Relaxed structures: Cmc21 BaMgF4(010) on Fd-3m ZnGa2O4(110)

2 cells of BaMgF4(010) on 1 of ZnGa2O4(110), with [001] along [1-10]; the film is strained by +2.1% and +1.3% in the plane and −1.1% along its normal. The learned potential PET-MAD placed the film on the substrate, for up to three pairs of terminations. DFT then relaxed up to 6 Å on each side of the interface, with the rest of the substrate held and the rest of the film rigid, and the same atoms of each slab alone.

The interface (12 Ba, 48 F, 28 Ga, 12 Mg, 56 O and 14 Zn atoms), relaxed in r2SCAN+rVV10:
170
Lattice="5.8848 0 0 0 8.3223 0 0 0 56" pbc="T T F"
O 2.953 4.869 7.021
O 2.944 1.288 7.401
Ga 2.947 3.179 7.444
Zn 2.944 6.181 8.415
O 1.428 7.407 8.725
O 4.459 7.407 8.726
Ga 1.605 0.915 8.803
Ga 4.281 0.913 8.806
O 1.551 2.928 8.771
O 4.336 2.924 8.776
Zn 0 3.943 9.028
O 0.002 0.962 9.91
Ga 0.002 7.223 9.983
O 2.943 1.165 10.175
Ga 2.942 3.124 10.256
O 2.942 5.07 10.286
O 0.001 5.299 10.298
Zn 0 2.032 11.621
Ga 1.485 5.237 11.639
Ga 4.399 5.237 11.638
O 1.31 7.183 11.623
O 4.574 7.184 11.624
O 1.576 3.222 11.657
O 4.307 3.221 11.657
Zn 2.942 8.228 11.697
O 2.942 5.106 12.967
O 0 5.296 12.967
Ga 2.942 3.121 13.102
Ga 0 7.282 13.102
O 0 0.945 13.236
O 2.942 1.135 13.236
Ga 1.471 1.04 14.573
Ga 4.414 1.04 14.573
O 1.605 3.026 14.573
O 4.279 3.026 14.573
Zn 0 4.161 14.573
Zn 2.942 6.242 14.573
O 1.337 7.377 14.573
O 4.548 7.377 14.573
O 0 0.945 15.91
O 2.942 1.135 15.91
Ga 2.942 3.121 16.044
Ga 0 7.282 16.044
O 2.942 5.106 16.178
O 0 5.296 16.178
Zn 2.942 0 17.515
Zn 0 2.081 17.515
O 1.605 3.216 17.515
O 4.279 3.216 17.515
Ga 1.471 5.202 17.515
Ga 4.414 5.202 17.515
O 1.337 7.187 17.515
O 4.548 7.187 17.515
O 2.942 5.106 18.852
O 0 5.296 18.852
Ga 2.942 3.121 18.986
Ga 0 7.282 18.986
O 0 0.945 19.121
O 2.942 1.135 19.121
Ga 1.471 1.04 20.458
Ga 4.414 1.04 20.458
O 1.605 3.026 20.458
O 4.279 3.026 20.458
Zn 0 4.161 20.458
Zn 2.942 6.242 20.458
O 1.337 7.377 20.458
O 4.548 7.377 20.458
O 0 0.945 21.794
O 2.942 1.135 21.794
Ga 2.942 3.121 21.929
Ga 0 7.282 21.929
O 2.942 5.106 22.063
O 0 5.296 22.063
Zn 2.947 8.24 23.341
Zn 0.003 2.053 23.399
O 1.588 3.223 23.386
O 4.302 3.227 23.372
Ga 1.483 5.226 23.39
Ga 4.407 5.231 23.391
O 1.319 7.177 23.401
O 4.575 7.179 23.395
O 2.946 5.088 24.732
O 0.007 5.284 24.742
Ga 2.951 3.141 24.803
O 2.948 1.177 24.858
Ga 0.026 7.227 25.02
O 0.035 0.991 25.104
Zn 0.01 3.93 26.041
Ga 1.624 0.926 26.232
Ga 4.321 0.934 26.192
O 4.318 2.933 26.249
O 4.483 7.429 26.239
O 1.582 2.935 26.335
O 1.437 7.423 26.281
Zn 2.97 6.229 26.491
O 3.012 1.226 27.629
Ga 2.978 3.158 27.676
O 3.084 4.929 27.868
F 4.863 2.985 29.234
F 4.954 7.268 29.403
F 1.962 2.997 29.487
F 2.008 7.243 29.744
Ba 3.494 0.887 30.271
Ba 3.496 5.234 30.284
Mg 0.371 3.05 30.684
Mg 0.413 7.216 30.753
F 0.379 5.101 30.897
F 0.384 1.006 30.954
F 4.59 3.059 31.816
F 4.624 7.221 31.906
F 1.663 3.073 32.249
F 1.607 7.198 32.371
F 3.289 0.977 33.208
F 3.303 5.136 33.248
Mg 3.357 3.062 33.329
Mg 3.351 7.212 33.363
Ba 0.593 0.974 34.12
Ba 0.594 5.137 34.13
F 4.894 3.056 34.497
F 4.894 7.217 34.497
F 2.165 3.058 34.882
F 2.165 7.22 34.882
F 5.109 0.975 36.372
F 5.109 5.136 36.372
F 1.953 0.975 36.759
F 1.953 5.136 36.759
Ba 3.55 3.056 37.098
Ba 3.55 7.217 37.098
Mg 0.406 0.975 37.919
Mg 0.406 5.136 37.919
F 0.357 3.056 38.055
F 0.357 7.217 38.055
F 4.508 0.978 38.83
F 4.508 5.139 38.83
F 1.565 0.976 39.469
F 1.565 5.138 39.469
F 3.299 3.058 40.24
F 3.299 7.219 40.24
Mg 3.348 0.978 40.38
Mg 3.348 5.139 40.38
Ba 0.607 3.058 41.2
Ba 0.607 7.219 41.2
F 4.894 0.975 41.541
F 4.894 5.136 41.541
F 2.165 0.978 41.926
F 2.165 5.139 41.926
F 5.109 3.055 43.416
F 5.109 7.217 43.416
F 1.953 3.055 43.804
F 1.953 7.216 43.804
Ba 3.55 0.976 44.142
Ba 3.55 5.137 44.142
Mg 0.408 3.055 44.965
Mg 0.408 7.216 44.965
F 0.357 0.974 45.126
F 0.357 5.135 45.126
F 4.519 3.056 45.906
F 4.519 7.217 45.906
F 1.628 3.054 46.475
F 1.628 7.215 46.475
F 3.33 0.975 47.355
F 3.33 5.136 47.355
Mg 3.396 3.057 47.542
Mg 3.396 7.218 47.542
Ba 0.656 0.977 48.108
Ba 0.656 5.138 48.108
F 5.034 3.057 48.554
F 5.034 7.218 48.554
F 2.081 3.058 48.971
F 2.081 7.22 48.971

The strained slab of Cmc21 BaMgF4(010) alone (12 Ba, 48 F and 12 Mg atoms), relaxed in r2SCAN+rVV10:
72
Lattice="5.8848 0 0 0 8.3223 0 0 0 33.6" pbc="T T F"
F 5.057 3.071 6.978
F 5.057 7.232 6.978
F 2.127 3.069 7.388
F 2.127 7.23 7.388
Ba 3.632 0.989 7.842
Ba 3.632 5.15 7.842
Mg 0.491 3.068 8.402
Mg 0.491 7.23 8.402
F 0.426 0.987 8.593
F 0.426 5.149 8.593
F 4.613 3.066 9.476
F 4.613 7.227 9.476
F 1.618 3.068 10.037
F 1.618 7.23 10.037
F 3.339 0.987 10.818
F 3.339 5.148 10.818
Mg 3.389 3.067 10.986
Mg 3.389 7.228 10.986
Ba 0.641 0.987 11.786
Ba 0.641 5.148 11.786
F 4.933 3.067 12.148
F 4.933 7.228 12.148
F 2.204 3.069 12.533
F 2.204 7.231 12.533
F 5.148 0.986 14.023
F 5.148 5.147 14.023
F 1.992 0.986 14.41
F 1.992 5.147 14.41
Ba 3.589 3.067 14.748
Ba 3.589 7.228 14.748
Mg 0.445 0.986 15.569
Mg 0.445 5.147 15.569
F 0.396 3.067 15.706
F 0.396 7.228 15.706
F 4.546 0.989 16.48
F 4.546 5.15 16.48
F 1.604 0.987 17.12
F 1.604 5.148 17.12
F 3.337 3.068 17.891
F 3.337 7.23 17.891
Mg 3.387 0.989 18.031
Mg 3.387 5.15 18.031
Ba 0.646 3.069 18.851
Ba 0.646 7.23 18.851
F 4.933 0.986 19.192
F 4.933 5.147 19.192
F 2.204 0.989 19.577
F 2.204 5.15 19.577
F 5.148 3.066 21.067
F 5.148 7.228 21.067
F 1.992 3.066 21.454
F 1.992 7.227 21.454
Ba 3.589 0.986 21.793
Ba 3.589 5.148 21.793
Mg 0.447 3.066 22.616
Mg 0.447 7.227 22.616
F 0.396 0.985 22.777
F 0.396 5.146 22.777
F 4.558 3.067 23.556
F 4.558 7.228 23.556
F 1.667 3.065 24.126
F 1.667 7.226 24.126
F 3.369 0.986 25.006
F 3.369 5.147 25.006
Mg 3.435 3.067 25.193
Mg 3.435 7.229 25.193
Ba 0.694 0.988 25.759
Ba 0.694 5.149 25.759
F 5.072 3.068 26.205
F 5.072 7.229 26.205
F 2.12 3.069 26.622
F 2.12 7.231 26.622
